Relaxed structures: amorphous Si50B25P25 oxide

A learned potential made each cell by melting and quenching, and DFT then relaxed it at 0 K.

A cell of the glass, with its volume free (B8O64P8Si16), relaxed in r2SCAN+rVV10:
96
Lattice="11.0734 0 0 0 11.0734 0 0 0 11.0734" pbc="T T T"
O 8.666 6.17 0.038
O 8.388 2.067 0.053
Si 7.174 3.155 0.131
O 3.509 1.076 0.367
O 8.699 8.806 0.913
O 0.101 9.553 0.865
O 3.688 9.541 0.982
O 1.459 2.6 1.213
Si 8.845 7.241 1.177
O 2.604 4.913 1.375
Si 4.151 5.461 1.37
Si 3.299 11.06 1.469
O 7.233 3.755 1.645
O 0.131 4.638 1.815
O 4.134 7.002 1.797
P 1.601 3.845 1.916
O 10.324 6.968 1.954
O 1.823 10.965 2.128
Si 3.498 8.424 2.152
O 7.761 6.772 2.334
Si 0.889 9.645 2.263
O 5.065 4.577 2.389
B 6.383 4.323 2.511
O 1.898 8.361 2.463
O 4.374 0.338 2.669
P 10.764 5.757 2.786
O 1.872 3.826 3.432
O 4.328 9.025 3.443
O 9.427 5.306 3.507
O 10.915 9.73 3.487
P 7.975 5.988 3.646
O 7.007 4.811 3.692
O 0.79 5.972 3.773
P 4.472 10.523 3.958
B 1.859 4.984 4.327
O 3.149 5.707 4.29
O 3.098 10.81 4.644
B 10.381 9.267 4.653
O 7.85 6.878 4.796
O 5.653 10.777 4.756
O 10.24 7.954 4.939
O 5.392 6.696 5.088
P 4.147 5.885 5.47
O 1.395 4.478 5.579
O 9.937 10.166 5.609
O 4.671 4.436 5.78
O 1.268 7.155 6.047
O 7.242 8.833 6.086
O 1.061 11.064 6.102
Si 6.652 7.26 6.177
Si 2.583 10.432 6.159
O 9.914 5.776 6.327
Si 10.776 7.175 6.295
O 2.816 8.883 6.339
O 9.961 1.304 6.506
O 3.456 6.45 6.659
P 10.683 10.981 6.694
O 7.287 5.918 6.944
B 2.362 7.622 6.872
O 5.172 2.15 7.036
B 6.232 9.218 6.993
P 1.463 4.151 7.067
O 3.403 0.266 7.184
Si 4.442 3.574 7.159
O 8.831 3.622 7.222
O 2.796 3.387 7.279
Si 8.723 5.261 7.303
O 0.4 3.085 7.371
O 5.65 8.004 7.363
O 5.903 10.475 7.406
Si 9.957 2.523 7.581
Si 4.903 0.625 7.668
O 10.434 7.854 7.704
O 1.192 5.3 7.953
O 10.665 10.567 8.088
O 2.186 7.615 8.241
O 4.843 4.544 8.395
O 9.005 5.667 8.858
O 7.668 0.81 9.025
B 1.718 6.524 8.97
B 10.714 7.741 9.042
O 9.873 2.028 9.146
O 4.76 0.922 9.239
Si 3.901 4.769 9.722
O 2.694 5.791 9.722
O 0.512 6.895 9.661
O 9.921 8.549 9.823
P 8.78 1.158 9.896
O 3.461 3.221 10.041
B 8.395 5.378 10.022
O 7.545 4.315 10.143
Si 4.363 1.927 10.403
O 9.496 0.007 10.657
O 5.749 2.481 11.04
O 4.819 5.267 10.99
Si 9.854 9.549 11.037

A cell of the glass, with its volume free (B8O64P8Si16), relaxed in r2SCAN+rVV10:
96
Lattice="11.3454 0 0 0 11.3454 0 0 0 11.3454" pbc="T T T"
P 0.259 5.458 0.18
O 1.677 5.745 0.162
O 9.576 0.154 0.297
P 6.559 2.676 0.453
O 3.223 3.14 0.491
O 8.071 2.074 0.648
O 3.096 9.841 1.161
P 8.681 0.829 1.345
O 10.945 5.094 1.534
B 2.262 8.928 1.753
O 6.004 2.643 1.911
O 5.667 9.863 1.86
O 7.625 11.343 1.946
O 0.948 9.257 2.007
O 4.139 0.742 2.07
O 2.719 7.709 2.145
O 7.856 8.883 2.14
Si 4.221 10.47 2.163
O 10.08 7.408 2.307
O 9.667 1.444 2.38
B 0.128 10.269 2.375
O 0.561 0.242 2.536
B 6.921 9.886 2.514
O 10.169 10.029 2.609
Si 4.821 1.985 2.815
Si 10.776 6.06 2.843
Si 9.268 8.684 2.862
O 0.397 2.734 3.043
P 11.078 1.453 3.128
O 3.745 3.126 3.261
O 3.468 5.582 3.475
O 0.87 6.309 3.516
Si 2.398 6.818 3.463
O 3.632 10.102 3.653
O 9.762 5.356 3.849
O 6.857 10.094 3.913
O 5.579 1.449 4.162
O 7.974 3.341 4.277
P 3.799 4.29 4.31
O 9.218 8.534 4.464
O 10.608 1.026 4.575
O 5.37 4.419 4.552
O 2.627 7.828 4.724
Si 8.973 4.502 4.917
Si 3.509 9.156 4.968
Si 6.732 3.903 5.245
B 5.111 0.864 5.311
O 5.008 8.746 5.385
Si 6.272 9.773 5.354
O 2.998 4.138 5.509
O 1.376 0.903 5.615
B 0.036 0.977 5.734
O 7.676 5.188 5.707
O 3.887 1.239 5.8
O 10.03 3.974 6.035
Si 8.911 8.735 6.016
O 5.753 11.196 5.957
O 2.822 10.1 6.111
O 7.366 9.08 6.307
Si 2.683 0.348 6.359
O 6.487 2.854 6.451
O 9.732 9.987 6.639
O 9.311 7.315 6.668
O 8.153 0.828 7.048
O 10.787 0.938 6.95
Si 9.511 0.044 7.416
Si 7.395 2.157 7.616
Si 9.827 4.051 7.639
B 9.843 6.855 7.819
O 2.545 0.548 8.001
O 8.573 3.17 8.111
O 9.715 5.555 8.187
O 11.235 3.487 8.285
O 10.539 7.726 8.603
O 6.444 1.779 8.809
O 9.554 11.154 9.012
P 3.194 0.141 9.341
O 4.697 0.236 9.337
O 4.285 2.641 9.506
O 1.896 3.293 9.628
B 5.384 1.606 9.665
P 0.323 3.094 9.714
O 2.722 10.063 9.673
Si 10.889 7.95 10.149
B 1.425 9.734 10.099
O 11.19 1.815 10.198
O 1.11 8.428 10.216
O 0.535 10.739 10.302
O 2.636 1.083 10.446
Si 10.244 10.719 10.383
P 3.092 2.658 10.482
O 11.128 4.252 10.622
O 9.946 9.142 10.706
O 10.668 6.598 10.99
O 5.794 1.533 11.069
O 6.664 3.972 11.169

A cell of the glass, with its volume free (B8O64P8Si16), relaxed in r2SCAN+rVV10:
96
Lattice="11.0105 0 0 0 11.0105 0 0 0 11.0105" pbc="T T T"
O 3.697 2.163 0.016
O 10.292 7.3 0.107
B 3.461 10.129 0.076
B 5.69 5.888 0.57
O 2.139 6.819 0.595
O 0.18 9.639 0.758
O 3.209 4.372 0.876
O 8.582 8.958 0.897
O 7.364 2.422 0.996
O 6.554 4.896 0.991
Si 7.77 10.326 1.079
Si 10.096 8.499 1.17
P 3.574 2.932 1.413
O 4.94 6.633 1.381
O 6.281 9.91 1.445
O 3.738 10.304 1.431
O 9.869 3.652 1.684
Si 2.402 5.585 1.66
Si 6.593 3.548 1.833
O 5.017 3.011 1.956
O 0.941 5.032 2.037
O 8.507 0.176 2.224
O 2.604 2.338 2.307
Si 4.962 9.878 2.379
P 10.739 4.274 2.664
O 10.283 8.105 2.709
O 3.174 6.069 2.954
O 4.721 8.456 3.049
Si 4.658 6.838 3.118
O 7.151 3.721 3.331
O 1.271 10.326 3.337
O 10.088 5.372 3.546
O 6.043 6.049 3.53
O 5.226 10.932 3.578
O 0.38 3.316 3.74
Si 8.892 0.217 3.78
B 9.812 8.508 3.943
O 9.966 1.408 3.993
B 0.136 2.026 4.123
O 9.478 9.794 4.224
Si 6.734 4.9 4.396
O 7.591 0.58 4.644
P 1.51 10.903 4.642
O 1.194 1.407 4.804
Si 5.987 0.522 4.855
O 4.25 6.93 4.872
O 9.662 7.558 4.913
O 5.445 2.025 4.999
Si 9.56 5.953 4.969
O 8.048 5.435 5.168
O 2.944 10.677 5.358
O 5.711 4.311 5.514
B 5.1 3.111 5.709
O 0.839 10.123 5.92
O 2.444 8.255 6.003
O 10.48 5.407 6.174
P 3.767 7.302 6.222
O 5.74 10.754 6.261
O 7.477 9.012 6.527
P 2.285 9.732 6.524
O 4.094 3.023 6.643
O 3.056 5.996 6.774
B 6.459 9.875 6.992
O 4.652 7.953 7.177
Si 10.615 5.168 7.763
O 2.607 10.022 7.899
B 3.862 3.016 7.954
O 1.147 4.773 8.098
O 6.96 6.879 8.072
Si 7.455 8.43 8.084
O 9.565 4.036 8.217
Si 2.629 5.383 8.203
O 6.397 9.677 8.38
O 3.895 1.77 8.609
O 10.391 6.523 8.596
O 3.553 4.135 8.674
O 7.195 4.288 8.686
B 8.406 3.616 8.802
O 8.743 8.437 9.078
Si 6.955 5.794 9.266
O 2.823 6.615 9.283
O 10.962 10.578 9.401
O 8.441 2.448 9.507
Si 9.438 7.12 9.753
O 5.93 1.868 9.923
O 1.288 8.449 9.889
P 4.492 1.362 9.96
O 5.648 6.037 10.193
O 8.289 6.063 10.157
O 4.433 10.904 10.221
P 2.528 7.652 10.366
P 0.827 9.969 10.374
Si 7.465 1.739 10.558
O 3.62 8.65 10.646
O 7.817 0.195 10.734
O 2.151 10.641 10.723

A cell of the glass, with its volume free (B8O64P8Si16), relaxed in r2SCAN+rVV10:
96
Lattice="11.0586 0 0 0 11.0586 0 0 0 11.0586" pbc="T T T"
O 6.229 0.843 0.043
O 1.34 1.594 0.185
P 10.26 7.133 0.236
O 0.417 9.73 0.214
O 4.576 5.235 0.31
O 6.883 5.542 0.316
Si 11.044 4.231 0.503
B 5.197 10.751 0.456
O 9.783 3.296 0.931
B 5.671 5.82 0.891
O 10.666 5.771 0.851
O 6.036 9.758 1.076
O 4.235 0.25 1.331
O 4.396 2.869 1.332
O 8.594 10.089 1.299
B 0.116 9.232 1.411
P 1.254 2.125 1.539
O 1.204 3.735 1.49
O 10.397 8.046 1.479
B 9.789 2.297 1.881
O 5.546 6.572 1.99
P 7.309 9.859 1.955
Si 3.972 1.557 2.195
O 10.991 1.757 2.315
O 8.648 1.89 2.441
O 2.368 1.756 2.529
O 0.721 9.757 2.513
O 7.239 8.52 2.765
O 7.014 10.971 3.053
Si 6.111 7.428 3.237
O 4.642 1.535 3.636
Si 7.983 1.09 3.667
O 4.832 8.172 3.843
O 2.508 8.63 3.807
P 1.204 9.513 3.991
O 6.912 6.443 4.226
O 7.041 2.174 4.398
O 0.073 8.55 4.491
B 3.72 8.564 4.533
O 9.05 0.42 4.698
O 9.22 6.789 4.729
O 1.391 10.735 4.746
Si 5.493 2.113 4.871
B 7.956 6.398 5.121
O 4.923 3.567 5.262
Si 10.545 7.382 5.437
O 0.671 6.309 5.601
O 3.742 8.865 5.837
B 8.967 0.083 6.027
O 5.413 1.105 6.127
O 2.919 5.069 6.122
O 7.755 5.934 6.386
Si 4.241 4.235 6.566
O 5.866 7.624 6.634
O 9.97 10.375 6.584
O 7.928 0.505 6.79
Si 1.564 5.661 6.776
O 10.157 7.959 6.91
Si 6.375 0.333 7.162
Si 4.729 8.761 7.17
O 5.31 5.138 7.339
Si 6.439 6.298 7.295
O 5.965 9.878 7.283
O 0.606 4.511 7.414
O 3.738 3.048 7.541
O 7.508 3.413 7.713
P 9.947 9.284 7.738
O 1.897 6.701 7.95
O 3.681 10.048 7.983
O 4.076 7.637 8.226
O 1.39 2.285 8.492
O 9.872 2.832 8.463
O 0.245 9.497 8.467
O 6.196 1.095 8.619
Si 0.319 3.475 8.592
B 2.796 7.485 8.641
O 8.76 9.257 8.58
Si 2.952 2.49 8.814
P 8.449 3.32 8.811
O 6.977 6.478 8.843
O 3.69 1.134 9.28
P 3.491 10.647 9.343
O 8.661 4.619 9.666
O 2.352 8.137 9.751
O 2.064 10.515 9.803
P 6.472 1.755 9.946
O 7.978 2.223 9.918
Si 1.041 9.13 9.88
O 3.144 3.542 10.041
O 0.358 4.227 10.014
O 5.686 3.077 10.106
Si 7.766 5.94 10.105
O 0.043 7.565 10.143
O 4.594 10.181 10.313
O 8.812 7.003 10.802
Si 4.409 3.683 11.011
